Relaxed structures from a DFT study of CH3C(CH2)CH2 adsorbed on Al-terminated RuAl(100)

They can include metastable forms and reference structures, such as a clean host or a free molecule. Learned potentials proposed many of the starting structures, and made any amorphous part.

A slab (Al48C4H7Ru36), relaxed in rev-vdW-DF2 with the first 48 atoms held:
95
Lattice="10.7907 0 0 -4.1503 9.9606 0 0 0 25" pbc="T T F"
Al 0 0 6
Al 4.15 0.83 6
Al 8.3 1.66 6
Al 1.66 2.49 6
Al 5.81 3.32 6
Al -0.83 4.15 6
Al 3.32 4.98 6
Al 7.471 5.81 6
Al 0.83 6.64 6
Al 4.98 7.471 6
Al -1.66 8.3 6
Al 2.49 9.131 6
Ru 2.075 0.415 7.496
Ru 6.225 1.245 7.496
Ru -0.415 2.075 7.496
Ru 3.735 2.905 7.496
Ru 7.886 3.735 7.496
Ru 1.245 4.565 7.496
Ru 5.395 5.395 7.496
Ru -1.245 6.225 7.496
Ru 2.905 7.056 7.496
Ru 7.055 7.886 7.496
Ru 0.415 8.716 7.496
Ru 4.565 9.546 7.496
Al 0 0 8.993
Al 4.15 0.83 8.993
Al 8.3 1.66 8.993
Al 1.66 2.49 8.993
Al 5.81 3.32 8.993
Al -0.83 4.15 8.993
Al 3.32 4.98 8.993
Al 7.471 5.81 8.993
Al 0.83 6.64 8.993
Al 4.98 7.471 8.993
Al -1.66 8.3 8.993
Al 2.49 9.131 8.993
Ru 2.075 0.415 10.489
Ru 6.225 1.245 10.489
Ru -0.415 2.075 10.489
Ru 3.735 2.905 10.489
Ru 7.886 3.735 10.489
Ru 1.245 4.565 10.489
Ru 5.395 5.395 10.489
Ru -1.245 6.225 10.489
Ru 2.905 7.056 10.489
Ru 7.055 7.886 10.489
Ru 0.415 8.716 10.489
Ru 4.565 9.546 10.489
Al 4.147 0.824 11.97
Al 8.299 1.671 11.968
Al 1.661 2.479 11.968
Al 5.815 3.326 11.97
Al -0.834 4.159 11.971
Al 3.332 4.984 11.968
Al 7.472 5.813 11.991
Al 0.82 6.641 11.971
Al 4.991 7.47 11.971
Al -1.662 8.299 11.991
Al 2.479 9.128 11.968
Al -4.146 9.951 11.971
Ru 2.08 0.397 13.543
Ru 6.225 1.246 13.52
Ru -0.414 2.075 13.518
Ru 3.737 2.904 13.514
Ru 7.881 3.754 13.543
Ru 1.259 4.556 13.516
Ru 5.415 5.398 13.543
Ru -1.265 6.239 13.545
Ru 2.906 7.055 13.518
Ru 7.077 7.871 13.545
Ru 0.396 8.713 13.542
Ru 4.552 9.554 13.517
Al 4.15 0.832 14.793
Al 8.298 1.678 14.789
Al 1.664 2.475 14.788
Al 5.809 3.32 14.793
Al -0.825 4.164 14.765
Al 3.336 4.982 14.788
Al 0.819 6.631 14.765
Al 4.992 7.482 14.768
Al 2.473 9.126 14.789
Al 6.634 9.945 14.768
Al 7.479 5.822 14.994
Al -1.667 8.29 14.994
C 7.492 6.098 17.187
C -1.913 8.178 17.184
H 6.563 6.669 17.286
H -2.797 8.816 17.285
C -2.091 6.795 17.425
H -0.943 4.949 17.529
H 0.055 6.444 17.512
H 7.429 5.08 17.586
H -0.997 8.629 17.582
C -0.893 6 17.857
H -0.864 5.995 18.961

A slab (Al48C4H7Ru36), relaxed in rev-vdW-DF2 with the first 48 atoms held:
95
Lattice="10.7907 0 0 -4.1503 9.9606 0 0 0 25" pbc="T T F"
Al 0 0 6
Al 4.15 0.83 6
Al 8.3 1.66 6
Al 1.66 2.49 6
Al 5.81 3.32 6
Al -0.83 4.15 6
Al 3.32 4.98 6
Al 7.471 5.81 6
Al 0.83 6.64 6
Al 4.98 7.471 6
Al -1.66 8.3 6
Al 2.49 9.131 6
Ru 2.075 0.415 7.496
Ru 6.225 1.245 7.496
Ru -0.415 2.075 7.496
Ru 3.735 2.905 7.496
Ru 7.886 3.735 7.496
Ru 1.245 4.565 7.496
Ru 5.395 5.395 7.496
Ru -1.245 6.225 7.496
Ru 2.905 7.056 7.496
Ru 7.055 7.886 7.496
Ru 0.415 8.716 7.496
Ru 4.565 9.546 7.496
Al 0 0 8.993
Al 4.15 0.83 8.993
Al 8.3 1.66 8.993
Al 1.66 2.49 8.993
Al 5.81 3.32 8.993
Al -0.83 4.15 8.993
Al 3.32 4.98 8.993
Al 7.471 5.81 8.993
Al 0.83 6.64 8.993
Al 4.98 7.471 8.993
Al -1.66 8.3 8.993
Al 2.49 9.131 8.993
Ru 2.075 0.415 10.489
Ru 6.225 1.245 10.489
Ru -0.415 2.075 10.489
Ru 3.735 2.905 10.489
Ru 7.886 3.735 10.489
Ru 1.245 4.565 10.489
Ru 5.395 5.395 10.489
Ru -1.245 6.225 10.489
Ru 2.905 7.056 10.489
Ru 7.055 7.886 10.489
Ru 0.415 8.716 10.489
Ru 4.565 9.546 10.489
Al 0.014 0.001 11.976
Al 4.145 0.804 11.994
Al 8.307 1.658 11.967
Al 1.667 2.473 11.981
Al 5.795 3.311 11.966
Al -0.844 4.151 11.952
Al 3.334 4.98 11.955
Al 7.485 5.819 11.964
Al 0.827 6.659 11.981
Al 4.971 7.472 11.967
Al -1.655 8.329 11.993
Al 2.476 9.127 11.979
Ru 1.242 4.564 13.441
Ru 6.23 1.239 13.528
Ru -0.395 2.074 13.524
Ru 3.715 2.887 13.548
Ru 7.869 3.731 13.505
Ru 5.415 5.4 13.504
Ru -1.228 6.244 13.532
Ru 2.883 7.053 13.542
Ru 7.052 7.891 13.525
Ru 4.565 9.545 13.521
Ru 2.067 0.463 13.608
Ru 0.421 8.667 13.608
Al -0.839 4.152 14.71
Al 3.329 4.978 14.714
Al 10.779 0.006 14.811
Al 4.166 0.817 14.817
Al 8.319 1.669 14.784
Al 5.793 3.321 14.781
Al 7.491 5.812 14.785
Al 4.969 7.461 14.781
Al -1.676 8.31 14.815
Al 2.501 9.126 14.814
Al 1.625 2.632 15.009
Al 0.858 6.495 15.011
H 0.233 3.031 17.246
C 1.298 3.284 17.182
H -0.27 5.596 17.25
C 0.812 5.764 17.183
C 1.649 4.64 17.407
H 3.768 4.138 17.529
H 3.424 5.903 17.534
H 1.944 2.546 17.675
H 1.133 6.691 17.678
C 3.062 4.915 17.86
H 3.081 4.915 18.965
